Relaxed point defects in Zr3ZnC (Cmcm)

Each is one defect in a periodic cell, named by the atoms that it adds and removes. Nearby atoms may have rearranged, and its site needn't be the most stable one. Unless it was free, the lattice is the bulk crystal's, which may come from another functional.

One interstitial He atom (C4HeZn4Zr12), relaxed in r2SCAN with the lattice free:
21
Lattice="6.7835 -0.0035 0.0023 5.0907 -5.8707 -0.0016 10.1722 -0.0105 -9.0529" pbc="T T T"
C 22.011 -5.862 -9.043
C 18.612 -5.827 -9.037
He 18.611 -3.368 -9.006
Zr 15.219 -1.49 -8.609
Zr 11.834 -1.392 -8.585
Zr 15.208 -5.256 -6.765
Zn 13.537 -2.97 -6.781
Zn 16.905 -2.982 -6.785
Zr 18.631 -5.306 -6.728
Zr 8.444 -1.482 -4.985
Zr 11.823 -1.503 -4.978
C 15.226 -5.871 -4.515
C 6.741 -0.021 -4.507
Zr 10.142 -4.407 -4.069
Zr 13.526 -4.39 -4.055
Zn 8.488 -2.861 -2.405
Zn 11.789 -2.867 -2.287
Zr 6.751 -0.625 -2.254
Zr 3.343 -0.567 -2.243
Zr 6.68 -4.36 -0.475
Zr 10.204 -4.398 -0.454
